Relaxed structures from a DFT study of an interstitial N2 molecule in amorphous In-Ga-Zn oxide (In:Ga:Zn = 1:2:1)

They can include metastable forms and reference structures, such as a clean host or a free molecule. Learned potentials proposed many of the starting structures, and made any amorphous part.

A periodic cell (Ga36In18N2O99Zn18), relaxed in r2SCAN:
173
Lattice="12.8631 0 0 0 12.8631 0 0 0 12.8631" pbc="T T T"
O 5.203 12.338 0.124
In 4.013 1.182 0.204
O 3.49 4.919 0.167
Ga 1.936 5.958 0.221
O 9.812 5.09 0.369
In 3.127 9.622 0.415
O 12.507 9.781 0.386
O 7.142 9.872 0.423
O 2.009 7.792 0.505
Zn 0.197 1.789 0.635
O 6.73 4.983 0.561
O 11.974 7.15 0.563
O 8.242 7.362 0.702
O 12.005 3.784 0.792
O 2.164 2.157 0.877
Ga 10.243 2.887 0.877
Ga 6.681 3.186 1.228
O 4.826 2.786 1.307
In 6.3 8.247 1.327
Ga 0.403 8.388 1.263
O 0.209 12.511 1.429
O 11.316 1.528 1.584
O 8.475 2.655 1.579
Ga 3.018 3.648 1.569
In 10.225 6.881 1.722
O 1.538 4.985 1.789
Ga 5.018 11.592 1.794
O 9.802 11.876 1.792
O 4.745 9.72 1.952
O 3.458 12.723 1.985
O 2.004 10.242 2.083
Ga 12.702 4.483 2.357
N 3.893 6.555 2.357
Ga 1.725 12.015 2.352
Ga 11.421 12.694 2.413
N 4.439 5.695 2.758
O 10.221 8.687 2.828
O 6.229 12.298 2.898
O 11.602 5.758 3.115
O 0.324 8.34 3.069
O 8.953 6.243 3.241
O 6.445 7.391 3.212
In 8.223 11.715 3.203
O 6.647 3.677 3.303
Zn 3.022 1.321 3.409
Zn 8.392 2.436 3.526
O 3.197 3.304 3.457
Zn 7.149 5.563 3.478
O 0.14 3.3 3.742
Zn 8.54 8.254 3.727
Ga 11.668 9.348 3.716
O 1.487 0.268 3.767
Zn 1.996 9.223 3.765
O 7.281 9.835 3.843
O 11.949 11.166 3.808
O 11.163 0.65 4.081
O 10.023 3.393 4.054
O 8.209 0.71 4.248
In 5.264 9.062 4.162
O 3.433 8.073 4.297
Ga 11.538 2.402 4.429
Ga 9.98 5.208 4.395
In 5.04 3.321 4.595
Zn 12.7 6.672 4.591
Zn 5.376 12.366 4.648
Zn 1.758 3.992 4.677
O 4.389 1.203 4.864
O 4.248 10.8 4.893
O 9.405 10.999 4.896
O 1.553 5.875 5.091
Zn 0.729 12.177 5.16
O 12.063 8.426 5.31
O 1.579 10.324 5.323
Ga 10.763 12.13 5.28
O 8.202 5.174 5.386
O 4.448 5.369 5.507
Ga 3.138 6.726 5.48
O 11.113 5.725 5.742
O 8.955 8.232 5.763
In 7.84 10.061 5.934
O 6.729 11.95 6.01
Ga 8.003 0.596 6.092
O 6.199 8.34 6.052
O 2.084 2.691 6.166
O 7.243 2.34 6.332
O 11.849 2.313 6.252
Ga 3.069 10.906 6.395
Ga 3.398 1.385 6.487
In 7.599 6.799 6.521
O 12.195 12.182 6.528
O 9.775 0.33 6.636
Zn 10.687 7.945 6.603
Zn 0.256 9.71 6.565
O 2.309 12.676 6.607
O 4.719 3.024 6.72
Zn 8.179 3.91 6.867
O 3.412 7.652 7.123
Ga 0.581 2.73 7.17
Ga 4.75 4.813 7.257
Ga 11.154 5.009 7.445
Ga 11.415 0.899 7.454
Ga 6.041 1.932 7.747
O 6.52 5.22 7.652
O 11.7 9.332 7.736
O 4.481 10.69 7.661
O 12.816 4.307 7.809
In 5.173 8.77 7.785
O 4.564 0.69 7.867
O 1.675 10.462 7.921
Ga 6.055 11.784 7.937
O 7.247 0.422 8.01
O 9.679 4.059 8.034
O 7.196 10.159 7.973
O 0.373 1.24 8.224
O 10.976 6.72 8.203
Ga 1.128 12.361 8.201
O 8.259 7.091 8.463
O 3.676 5.286 8.651
Ga 2.807 6.933 8.721
O 1.057 6.582 8.898
Zn 8.912 0.348 8.996
Zn 12.473 7.785 8.983
O 10.647 1.337 9.124
O 9.649 11.433 9.074
Ga 11.332 10.462 9.164
O 5.674 2.863 9.262
Ga 8.475 10.041 9.327
O 12.546 11.852 9.383
O 5.551 7.626 9.464
In 6.884 5.998 9.639
Ga 9.714 7.184 9.601
O 2.383 12.504 9.621
Ga 4.141 0.195 9.702
O 2.099 3.166 9.729
O 9.973 9.032 9.731
In 0.71 4.679 9.754
O 5.62 11.998 9.838
Zn 3.934 3.657 9.91
In 9.872 3.195 10.005
O 3.053 8.298 10.008
In 1.866 10.121 9.985
O 8.145 1.837 10.151
O 12.703 9.318 10.235
Zn 11.681 0.482 10.513
O 11.663 4.094 10.463
Zn 1.772 1.479 10.577
Ga 6.766 3.148 10.706
O 7.37 9.681 10.704
O 8.12 4.499 10.753
O 5.451 4.745 10.864
O 11.04 6.883 10.875
Ga 4.702 8.263 10.947
O 3.815 1.473 11.017
O 8.233 7.052 11.083
O 0.351 0.895 11.697
O 0.894 5.529 11.691
In 6.316 11.183 11.711
In 11.459 8.689 11.821
O 4.573 9.841 11.784
O 11.082 11.958 11.805
O 2.007 10.807 11.926
Ga 8.328 1.293 11.976
O 9.917 2.231 12.034
Ga 8.188 8.728 12.14
In 11.694 5.316 12.153
O 8.198 12.351 12.151
O 6.758 2.263 12.36
In 0.182 11.641 12.386
Ga 5.159 5.426 12.531
Ga 8.26 5.704 12.455
O 5.205 7.277 12.497
O 9.748 9.607 12.508
Ga 9.672 11.425 12.842

A periodic cell (Ga36In18N2O99Zn18), relaxed in HSE06:
173
Lattice="12.8631 0 0 0 12.8631 0 0 0 12.8631" pbc="T T T"
O 5.221 12.338 0.124
In 4.043 1.18 0.206
O 3.485 4.924 0.178
Ga 1.918 5.945 0.223
O 9.801 5.175 0.35
In 3.115 9.609 0.406
O 12.512 9.771 0.384
O 7.119 9.874 0.407
O 6.724 4.989 0.544
O 1.996 7.781 0.496
Zn 0.217 1.743 0.635
O 11.953 7.158 0.565
O 8.209 7.385 0.698
O 11.94 3.788 0.809
O 2.183 2.14 0.867
Ga 10.248 2.822 0.882
Ga 6.692 3.2 1.213
O 4.841 2.786 1.294
In 6.285 8.255 1.314
Ga 0.392 8.372 1.257
O 0.224 12.486 1.431
O 11.336 1.483 1.566
O 8.484 2.687 1.593
Ga 3.013 3.638 1.557
In 10.207 6.881 1.723
O 1.512 4.953 1.772
Ga 5.031 11.579 1.783
O 9.789 11.876 1.794
O 4.741 9.718 1.938
O 3.476 12.719 1.975
O 2.03 10.245 2.075
Ga 1.748 12.012 2.344
Ga 12.674 4.476 2.355
N 3.8 6.536 2.382
Ga 11.428 12.663 2.42
N 4.415 5.722 2.759
O 10.24 8.682 2.821
O 6.239 12.271 2.895
O 11.592 5.761 3.117
O 0.337 8.355 3.06
O 6.402 7.399 3.187
In 8.226 11.728 3.215
O 6.631 3.696 3.315
O 8.95 6.268 3.258
Zn 3.039 1.309 3.402
O 3.199 3.299 3.442
Zn 8.38 2.457 3.538
Zn 7.143 5.587 3.483
O 0.12 3.301 3.742
Zn 8.573 8.279 3.745
Ga 11.684 9.345 3.707
O 1.507 0.252 3.761
Zn 2.012 9.229 3.762
O 11.929 11.166 3.795
O 7.29 9.83 3.857
O 11.157 0.655 4.073
O 10.017 3.402 4.078
In 5.276 9.053 4.162
O 8.195 0.723 4.252
O 3.443 8.085 4.326
Ga 11.527 2.403 4.441
Ga 9.978 5.219 4.402
In 5.022 3.33 4.584
Zn 12.693 6.663 4.6
Zn 5.389 12.365 4.645
Zn 1.752 3.983 4.665
O 4.394 1.21 4.862
O 4.268 10.793 4.89
O 9.389 11.025 4.902
O 1.556 5.871 5.082
Zn 0.746 12.184 5.17
O 12.071 8.432 5.301
O 1.593 10.331 5.327
Ga 10.758 12.142 5.276
O 8.208 5.203 5.401
O 4.436 5.361 5.504
Ga 3.135 6.72 5.478
O 11.119 5.718 5.747
O 8.96 8.254 5.784
In 7.838 10.072 5.934
O 6.738 11.958 6.015
Ga 8.006 0.599 6.095
O 6.201 8.332 6.063
O 2.092 2.696 6.176
O 11.86 2.301 6.252
O 7.272 2.334 6.377
Ga 3.086 10.914 6.384
Ga 3.408 1.391 6.485
In 7.613 6.818 6.535
O 12.187 12.184 6.509
O 9.775 0.336 6.644
Zn 10.703 7.96 6.612
Zn 0.276 9.703 6.569
O 2.325 12.675 6.609
O 4.744 3.026 6.701
Zn 8.181 3.93 6.873
O 3.397 7.632 7.13
Ga 0.582 2.726 7.171
Ga 4.763 4.81 7.246
Ga 11.429 0.89 7.455
Ga 11.157 5.009 7.452
O 4.5 10.676 7.641
O 6.517 5.243 7.652
O 11.731 9.312 7.744
Ga 6.047 1.925 7.759
O 12.808 4.287 7.831
In 5.146 8.75 7.769
O 4.556 0.711 7.876
O 1.695 10.468 7.931
Ga 6.071 11.764 7.944
O 7.237 0.407 8.026
O 9.692 4.052 8.035
O 7.222 10.167 7.964
O 0.384 1.228 8.208
O 10.964 6.715 8.203
Ga 1.152 12.358 8.213
O 8.261 7.074 8.469
O 3.685 5.28 8.636
Ga 2.793 6.909 8.723
O 1.053 6.553 8.935
Zn 8.931 0.353 8.962
Zn 12.453 7.745 9.041
O 10.665 1.337 9.124
O 9.669 11.436 9.078
Ga 11.34 10.449 9.151
O 5.678 2.875 9.262
Ga 8.485 10.059 9.326
O 12.552 11.84 9.362
O 5.554 7.65 9.46
In 6.876 6.015 9.636
Ga 9.709 7.193 9.604
O 2.391 12.511 9.626
Ga 4.145 0.19 9.699
O 9.97 9.036 9.71
O 2.097 3.177 9.781
In 0.689 4.656 9.781
O 5.607 11.98 9.833
Zn 3.935 3.671 9.9
In 9.874 3.192 9.995
O 3.044 8.283 10
In 1.843 10.09 9.981
O 8.154 1.859 10.131
O 12.691 9.318 10.246
Zn 11.695 0.451 10.504
O 11.636 4.111 10.476
Zn 1.799 1.468 10.601
Ga 6.775 3.174 10.697
O 8.113 4.524 10.739
O 7.382 9.706 10.701
O 5.451 4.766 10.86
O 11.065 6.909 10.856
Ga 4.687 8.263 10.941
O 3.831 1.447 11.03
O 8.233 7.074 11.077
O 0.363 0.869 11.696
O 0.862 5.505 11.713
In 6.305 11.178 11.704
In 11.447 8.699 11.831
O 4.559 9.834 11.786
O 11.094 11.954 11.821
Ga 8.317 1.291 11.94
O 1.988 10.772 11.909
O 9.896 2.231 12.034
Ga 8.179 8.746 12.139
O 8.198 12.356 12.138
In 11.665 5.327 12.159
O 6.775 2.282 12.346
Ga 8.244 5.736 12.446
In 0.185 11.625 12.395
Ga 5.149 5.432 12.528
O 5.187 7.28 12.491
O 9.741 9.619 12.498
Ga 9.667 11.436 12.839
